Relaxed surfaces of Ca2RuO4 (Pbca)

Miller indices refer to the conventional cell with roughly a = 5.4 Å, b = 5.6 Å, c = 11.8 Å. A slab's termination, or an adsorbate's site, needn't be the most stable one. Unless it was free, the lattice is the bulk crystal's, which may come from another functional.

A (121) slab (40 Ca, 80 O and 20 Ru atoms, net moment 40 μB), relaxed in r2SCAN+rVV10 with the first 52 atoms held:
140
Lattice="12.0486 0 0 -4.8403 12.3006 0 0 0 27.2535" pbc="T T F"
O 8.103 2.734 11.497
Ca 9.767 4.34 11.589
O 1.573 2.259 11.846
Ca 6.908 10.533 11.802
Ru 3.5 2.562 12.004
Ru 1.079 8.713 12.004
O 5.426 2.866 12.162
Ca 7.3 6.893 12.206
Ca 9.281 0.784 12.419
O 10.945 2.391 12.511
O 3.711 0.64 12.625
Ca 1.276 4.555 12.67
O 1.139 6.805 12.699
O -2.761 8.594 12.775
O 2.757 9.166 12.916
Ca -1.584 10.748 12.883
O 4.895 10.959 13.019
O 7.163 4.824 13.092
Ru 7.104 2.795 13.178
Ru 4.684 8.946 13.178
O 7.045 0.767 13.264
O 4.473 6.932 13.338
O 6.61 8.725 13.44
Ca -1.098 7.144 13.473
O 0.08 9.298 13.581
Ca 0.883 1.036 13.686
O -1.552 4.95 13.731
O -3.82 11.086 13.657
O 3.263 3.2 13.845
Ca 4.927 4.806 13.937
Ca 2.067 10.999 14.15
O 8.781 2.725 14.194
Ru 10.708 3.028 14.352
Ru 8.288 9.179 14.352
O 0.586 3.332 14.51
Ca 2.46 7.358 14.554
Ca 4.441 1.25 14.767
O 6.104 2.857 14.859
O 10.919 1.106 14.974
Ca 8.484 5.021 15.018
O 8.347 7.271 15.047
O 4.447 9.059 15.123
Ca 5.625 11.213 15.231
O -2.083 9.632 15.265
O 2.322 5.29 15.44
O 0.054 11.425 15.367
Ru 2.263 3.261 15.526
Ru -0.157 9.412 15.526
O 2.204 1.233 15.612
O -0.368 7.398 15.686
Ca 6.111 7.61 15.821
O 1.77 9.191 15.788
O 8.766 1.414 7.896
Ca 4.577 6.043 8.022
O 6.867 7.802 7.966
Ca 2.212 12.255 8.139
O 0.471 8.05 8.161
O 4.47 3.789 8.337
O -0.143 12.255 8.325
Ru 4.572 1.854 8.392
O 4.222 8.214 8.531
Ca 8.173 9.602 8.517
Ru 2.253 8.176 8.582
O 2.153 10.147 8.578
O 2.44 6.083 8.851
O -2.268 8.089 8.927
Ca 8.215 6.299 9.023
Ca 10.546 0.258 9.093
O 0.875 1.978 9.175
O 8.058 4.093 9.224
O 6.124 10.345 9.215
Ca -0.165 10.021 9.315
O 6.45 1.819 9.41
Ca 2.303 3.876 9.419
Ru 8.378 2.209 9.544
Ru 5.883 8.372 9.526
Ca 0.109 6.489 9.789
O 10.269 2.485 9.852
O 5.815 6.301 10.027
O 8.486 0.207 10.241
O 3.728 1.823 10.185
Ca 5.979 3.981 10.254
Ca 2.072 0.373 10.396
O -2.391 10.46 10.424
O 2.149 8.144 10.477
O 7.589 8.525 10.574
Ca 3.289 10.296 10.622
O 0.1 4.38 10.672
Ru -0.083 2.353 10.755
Ru -2.491 8.415 10.799
O 11.834 0.337 11.034
O -0.556 8.275 11.033
O 9.343 6.431 11.062
Ca 3.714 6.669 11.164
O 4.931 8.784 11.224
Ca 5.763 0.613 11.332
O 3.3 4.48 11.405
O 0.983 10.641 11.356
O 7.381 9.952 15.931
Ca 8.015 1.527 16.009
O 10.407 3.762 16.153
Ca 0.062 5.293 16.167
O 5.757 5.41 16.172
O 3.437 11.527 16.221
Ca -2.885 11.506 16.53
O 3.887 3.198 16.607
Ru 5.843 3.438 16.796
Ru 3.415 9.474 16.793
O 7.811 3.725 16.873
O 1.051 3.453 17.037
Ca -2.553 7.785 16.988
O 5.918 1.503 17.201
Ca -0.352 1.612 17.217
O 3.307 7.58 17.184
Ca 0.993 11.61 17.446
Ca 3.602 5.394 17.463
O -0.107 9.64 17.471
O 6.683 11.769 17.562
O 5.134 9.591 17.669
O 7.256 7.756 17.826
Ru 7.027 9.748 17.837
O 9.416 1.649 17.914
Ru 9.55 3.565 17.89
O 9.485 5.634 17.861
Ca 1.243 8 18.117
Ca 7.193 5.617 18.182
Ca 4.55 11.731 18.336
O -1.257 11.873 18.292
O 2.577 10.116 18.384
Ca 3.68 1.913 18.5
O 5.57 4.044 18.528
O 0.848 5.771 18.469
O -3.408 10.046 18.681
Ru -1.514 9.994 18.736
Ru 1.149 3.751 18.903
O -0.923 3.66 19.029
O 1.342 1.927 19.069
O -1.28 8.121 19.126
O 2.909 4.049 19.265
Ca -1.118 5.957 19.474

A (121) slab (40 Ca, 80 O and 20 Ru atoms, net moment 40 μB), relaxed in r2SCAN+rVV10 with the first 52 atoms held:
140
Lattice="12.0486 0 0 -4.8403 12.3006 0 0 0 26.6869" pbc="T T F"
O 7.899 1.468 11.276
Ca 9.772 5.495 11.32
Ca 6.913 11.687 11.533
O 1.368 0.993 11.625
O 1.343 11.543 11.739
Ca 3.748 3.157 11.784
O 3.611 5.408 11.813
O -0.289 7.196 11.889
O 5.229 7.768 12.03
Ca 0.889 9.35 11.997
O 7.367 9.562 12.133
O 9.635 3.426 12.206
Ru 9.576 1.398 12.292
Ru 7.156 7.548 12.292
O 4.677 11.67 12.378
O 6.945 5.534 12.452
Ca 1.375 5.746 12.587
O 9.083 7.328 12.554
O 2.552 7.9 12.695
O 0.921 3.553 12.845
O -1.347 9.688 12.771
Ca -1.485 11.939 12.8
O 5.735 1.802 12.959
Ca 7.399 3.409 13.051
O 11.254 1.327 13.308
Ca 4.54 9.601 13.264
Ru 1.132 1.631 13.466
Ru -1.288 7.781 13.466
O 3.058 1.934 13.624
Ca 4.932 5.961 13.668
Ca 2.073 12.153 13.881
O 8.577 1.459 13.973
Ca -1.092 3.623 14.132
O -3.498 12.009 14.088
O -1.229 5.873 14.161
O 6.919 7.662 14.237
Ca 8.097 9.816 14.345
O 0.389 8.234 14.379
O 2.527 10.028 14.481
Ru 4.736 1.864 14.64
O 4.795 3.892 14.554
Ru 2.316 8.014 14.64
O -0.164 12.136 14.726
O 2.105 6 14.8
Ca 8.583 6.212 14.935
O 4.242 7.794 14.902
O -2.288 8.366 15.043
Ca 10.564 0.104 15.148
O 5.861 10.154 15.119
O 8.129 4.019 15.193
O 0.895 2.268 15.307
Ca 2.559 3.874 15.399
O 6.454 1.559 6.805
O 6.718 6.583 7.205
Ru 7.185 0.209 7.622
O 4.065 4.573 7.722
Ru 5.125 6.049 7.826
O 1.81 10.782 7.922
O 0.4 6.561 8.088
O 3.222 0.527 8.24
Ca -1.467 4.994 8.235
Ca -3.863 11.059 8.264
Ca 4.555 2.401 8.436
O 8.01 8.815 8.408
O 10.364 2.738 8.466
Ru 8.21 6.92 8.534
O 8.686 0.604 8.704
Ca 2.071 8.643 8.668
Ru 10.69 0.882 8.811
O 0.595 1.025 8.827
Ca 2.102 5.019 8.962
O 8.386 5.013 9.126
O 5.996 0.727 9.248
O 4.383 7.129 9.193
O 6.114 11.202 9.273
Ca 8.149 2.775 9.412
Ca -0.284 11.253 9.37
O -2.036 7.063 9.567
Ru 2.311 0.892 9.849
O 2.471 2.937 9.796
O 0.084 9.048 9.813
Ca 5.836 8.976 9.756
Ru -0.069 7.044 9.868
O -0.208 5.003 10.144
O -2.614 11.15 10.095
O 1.896 6.887 10.195
O 5.798 3.134 10.434
O 7.289 7.309 10.419
O 3.47 9.301 10.414
Ca 5.946 5.384 10.461
Ca 3.389 11.516 10.507
O 10.688 1.223 10.711
Ca 0.183 2.873 10.697
Ca -2.622 9.007 10.814
O 3.994 0.827 10.941
Ru 5.968 1.179 11.107
Ru 3.555 7.37 11.081
Ca -0.126 10.087 15.638
O 6.369 1.803 15.705
Ru 8.301 2.108 15.837
Ru 5.908 8.243 15.831
O 10.276 2.404 15.997
Ca 0.117 6.461 15.977
O 3.605 1.996 16.215
Ca 2.085 0.281 16.331
O 8.427 0.204 16.375
O 6.009 6.269 16.511
Ca 6.029 4.009 16.56
O 2.142 8.265 16.566
O 7.623 8.871 16.61
O 0.033 4.397 16.771
O -2.174 10.479 16.768
Ca 3.458 10.28 16.948
O 11.834 0.342 17.112
Ru -0.05 2.363 17.068
Ru -2.521 8.538 17.053
O 9.176 6.47 17.174
Ca 3.651 6.648 17.169
O -0.555 8.275 17.21
Ca 9.763 4.276 17.407
O 5.141 8.544 17.546
Ca 6.047 0.576 17.625
O 8.101 2.668 17.642
O 3.338 4.421 17.554
O 1.021 10.545 17.681
Ca 6.689 10.518 17.937
Ru 3.629 2.401 18.045
O 1.643 2.263 18.093
Ca 7.294 7.214 18.15
Ca 9.681 0.934 18.286
Ru 0.986 8.541 18.272
O 3.842 0.487 18.407
O 5.397 2.702 18.411
O 1.527 6.73 18.548
O -0.978 2.796 18.65
Ca 1.303 4.506 18.625
O 4.761 11.147 18.572
O -3.056 8.903 18.81
Ca -1.156 10.612 18.824
O 0.246 9.027 19.823

A (120) slab (40 Ca, 80 O and 20 Ru atoms, net moment 36 μB), relaxed in r2SCAN+rVV10 with the first 50 atoms held:
140
Lattice="12.0654 0 0 0 12.0486 0 0 0 27.6108" pbc="T T F"
O 4.026 2.527 11.647
O 6.3 4.242 11.625
O 2.006 8.551 11.647
O 11.798 10.267 11.625
O 0.267 3.736 11.875
O 5.766 9.761 11.875
O 4.026 5.861 12.298
O 2.006 11.885 12.298
Ca 7.857 0.092 12.453
Ca 10.241 6.116 12.453
Ru 6.033 5.92 12.608
Ru 0 11.944 12.608
Ca 1.825 5.724 12.764
Ca 4.208 11.748 12.764
O 8.039 5.979 12.919
O 10.059 12.003 12.919
O 6.3 2.079 13.341
O 11.798 8.103 13.341
O 0.267 1.573 13.592
O 10.059 3.289 13.57
O 5.766 7.597 13.592
O 8.039 9.313 13.57
Ca 7.857 3.743 13.744
Ca 10.241 9.767 13.744
Ru 0 3.5 13.805
Ru 6.033 9.524 13.805
Ca 4.208 3.257 13.867
Ca 1.825 9.281 13.867
O 2.006 3.711 14.041
O 11.798 5.426 14.019
O 4.026 9.735 14.041
O 6.3 11.451 14.019
O 5.766 4.92 14.269
O 0.267 10.945 14.269
O 4.026 1.02 14.692
O 2.006 7.045 14.692
Ca 10.241 1.276 14.847
Ca 7.857 7.3 14.847
Ru 6.033 1.079 15.002
Ru 0 7.104 15.002
Ca 1.825 0.883 15.158
Ca 4.208 6.908 15.158
O 8.039 1.139 15.313
O 10.059 7.163 15.313
O 11.798 3.263 15.735
O 6.3 9.287 15.735
O 5.766 2.757 15.986
O 8.039 4.473 15.964
O 0.267 8.781 15.986
O 10.059 10.497 15.964
O 1.904 9.552 8.093
Ca 4.044 9.445 8.225
Ca 8.017 9.583 8.248
Ru 0.022 9.756 8.159
O 12.016 11.64 8.163
O 10.168 9.533 8.321
O 6.132 11.634 8.433
O 12.032 5.732 8.542
O 5.965 5.283 8.765
Ru 12.033 1.206 9.049
O 9.946 1.154 9.138
Ru 6.016 7.068 9.111
Ca 10.283 7.132 9.148
O 8.06 7.222 9.072
O 6.077 9.061 9.094
Ca 7.744 1.114 9.178
Ca 1.839 6.944 9.2
O 4.011 7.342 9.24
Ca 4.222 0.919 9.309
O 12.021 3.055 9.312
O 2.009 1.033 9.377
O 5.844 2.549 9.5
O 0.126 8.347 9.465
O 3.971 10.748 10.023
Ru 0.089 4.75 10.1
O 2.043 4.803 10.131
Ca 7.842 4.981 10.114
Ca 10.262 11.137 10.132
Ru 5.976 10.754 10.162
Ca 4.272 4.591 10.304
Ca 1.777 10.84 10.293
O 8.054 10.782 10.317
O 10.095 4.901 10.427
O 11.805 0.894 10.951
O 6.261 7.014 11.009
O 5.823 0.386 11.191
O 8.015 2.153 11.219
Ca 10.243 2.595 11.204
O 0.234 6.374 11.238
O 10.109 8.119 11.276
Ca 1.805 2.137 11.407
Ru 6.021 2.338 11.377
Ru 0.02 8.332 11.415
Ca 7.886 8.561 11.397
Ca 4.199 8.125 11.532
Ca 10.231 4.898 16.079
Ca 1.853 4.463 16.214
Ru 6.052 4.692 16.196
Ru 12.054 10.686 16.234
Ca 7.838 10.887 16.203
O 4.076 4.905 16.335
O 11.856 0.589 16.419
O 6.267 6.649 16.373
Ca 4.21 10.429 16.406
O 1.982 10.871 16.392
O 0.229 6.009 16.601
O 5.772 0.081 16.66
O 4.062 8.122 17.184
O 2.021 2.241 17.294
Ca 7.81 2.184 17.318
Ca 10.305 8.432 17.307
Ru 12.008 2.269 17.449
Ca 4.229 1.887 17.479
Ca 1.809 8.043 17.497
O 8.076 8.221 17.479
Ru 6.121 8.273 17.511
O 10.004 2.275 17.588
O 6.159 4.676 18.145
O 11.877 10.475 18.111
O 8.041 11.991 18.234
Ca 10.254 0.056 18.302
O 5.989 9.969 18.299
O 10.044 5.682 18.37
Ca 7.872 6.079 18.411
Ca 1.711 11.91 18.433
O 0.045 3.963 18.517
O 2.027 5.802 18.539
Ca 4.25 5.892 18.463
Ru 12.049 5.955 18.5
O 3.914 11.869 18.473
Ru 6.001 11.818 18.562
O 11.998 7.741 18.846
O 5.999 7.291 19.069
O 0.099 1.39 19.178
O 4.135 3.491 19.29
O 5.983 1.383 19.448
Ca 1.985 3.44 19.363
Ca 10.077 3.579 19.386
Ru 6.055 3.267 19.452
O 7.936 3.471 19.518

A (121) slab (40 Ca, 80 O and 20 Ru atoms, net moment 40 μB), relaxed in r2SCAN+rVV10 with the first 55 atoms held:
140
Lattice="11.97 0 0 4.767 12.3037 0 0 0 27.8564" pbc="T T F"
O 8.731 6.952 11.806
O 5.727 0.776 11.928
Ca 12.086 0.562 12.069
O 12.256 2.81 12.054
O 4.623 4.569 12.131
Ca 8.264 9.137 12.107
O 7.006 11.244 12.236
O 10.091 4.517 12.388
Ca 6.195 2.908 12.489
O 14.172 8.879 12.472
O 12.474 11.193 12.492
Ru 12.023 4.736 12.656
Ru 14.406 10.888 12.656
O 9.873 0.593 12.84
Ca 5.88 6.564 12.822
O 4.368 10.583 12.819
O 1.985 4.955 12.923
O 9.836 10.532 13.075
Ca 3.812 0.336 13.204
O 7.453 4.904 13.18
Ca 11.959 8.91 13.242
O 11.789 6.662 13.257
O 6.348 8.697 13.384
O 3.344 2.521 13.505
Ca 9.703 2.663 13.717
Ru 3.654 4.5 13.837
Ru 6.038 10.652 13.837
Ca 9.576 6.337 13.957
O 3.964 6.48 14.169
O 0.96 0.304 14.291
Ca 7.319 0.09 14.432
O 7.489 2.338 14.417
O 11.826 4.097 14.494
Ca 3.497 8.665 14.47
O 14.209 10.772 14.599
O 5.324 4.045 14.751
O 9.405 8.407 14.835
Ca 1.428 2.437 14.852
O 7.707 10.721 14.855
Ru 7.256 4.264 15.019
Ru 9.639 10.416 15.019
O 5.106 0.122 15.202
Ca 13.083 6.092 15.185
O 11.571 10.111 15.182
O 9.188 4.483 15.286
O 5.069 10.06 15.438
O 2.686 4.432 15.543
O 7.022 6.19 15.62
Ca 7.192 8.438 15.605
Ca 15.782 12.167 15.567
O 13.551 8.225 15.747
O 10.547 2.049 15.868
Ca 4.936 2.191 16.08
Ru 10.857 4.028 16.2
Ru 13.241 10.18 16.2
O 16.549 11.963 7.538
O 5.695 5.892 8.501
Ca 3.725 7.275 8.601
Ca 0.919 1.234 8.813
O 15.497 9.472 8.853
Ru 15.719 11.44 9.04
O 12.827 3.428 9.07
Ca 7.254 3.974 9.101
O 3.201 4.99 9.236
Ru 13.349 5.202 9.382
Ca 7.304 7.157 9.54
O 9.161 5.348 9.605
O 13.592 7.185 9.636
O 10.762 1.161 9.705
Ca 4.932 0.976 9.841
O 5.296 3.176 9.834
O 11.775 11.706 9.841
Ca 13.215 9.45 9.96
Ru 4.914 5.127 10.167
O 6.982 9.239 10.167
O 5.293 11.574 10.205
Ca 10.744 3.345 10.258
O 9.16 11.021 10.333
Ru 7.261 11.209 10.287
O 2.695 1.025 10.351
Ca 10.675 6.992 10.668
O 14.6 11.012 10.73
Ca 8.684 0.726 10.814
O 12.073 5.311 10.769
O 6.731 5.457 10.809
O 4.581 7.108 10.774
O 8.281 2.967 10.95
Ca 4.784 9.383 10.917
O 11.18 9.124 11.037
Ca 2.536 3.112 11.315
Ru 10.849 11.109 11.373
Ru 8.47 4.974 11.468
Ca 14.504 6.796 11.787
Ca 4.805 5.829 16.432
O 11.124 5.969 16.598
O 12.911 12.083 16.716
O 7.007 3.534 16.797
Ca 10.633 8.171 16.839
Ca 7.28 11.888 16.768
O 2.747 1.849 16.876
O 9.452 10.255 16.938
O 12.505 3.542 17.149
Ca 8.512 1.893 17.272
O 4.624 7.994 17.317
O 14.877 10.267 17.295
Ru 4.857 10.029 17.424
Ru 2.467 3.818 17.488
Ca 8.384 5.611 17.543
O 6.817 9.689 17.603
O 4.388 3.907 17.671
O 12.221 9.477 17.733
O 5.039 11.961 17.665
O 9.72 3.804 17.766
O 14.146 5.694 17.823
Ca 14.344 7.951 17.98
Ca 10.914 11.712 18.032
O 8.661 7.801 18.082
O 5.854 1.633 18.171
Ca 12.163 1.821 18.579
Ru 6.204 3.675 18.562
O 6.32 5.591 18.635
Ru 8.488 9.788 18.69
O 8.393 11.71 18.843
Ca 12.041 5.366 18.851
Ca 6.281 7.765 18.93
Ca 3.855 1.616 19.119
Ca 14.4 11.57 19.135
O 9.918 1.505 19.154
O 2.176 3.088 19.186
O 7.745 3.223 19.51
O 11.849 7.515 19.538
Ru 9.716 3.454 19.624
Ru 12.229 9.442 19.624
O 10.205 9.676 19.583
O 9.59 5.347 19.832
O 12.324 11.31 19.793
O 14.068 9.285 19.879
O 11.505 3.467 20.056
Ca 9.625 7.525 20.212
O 7.683 9.015 20.195
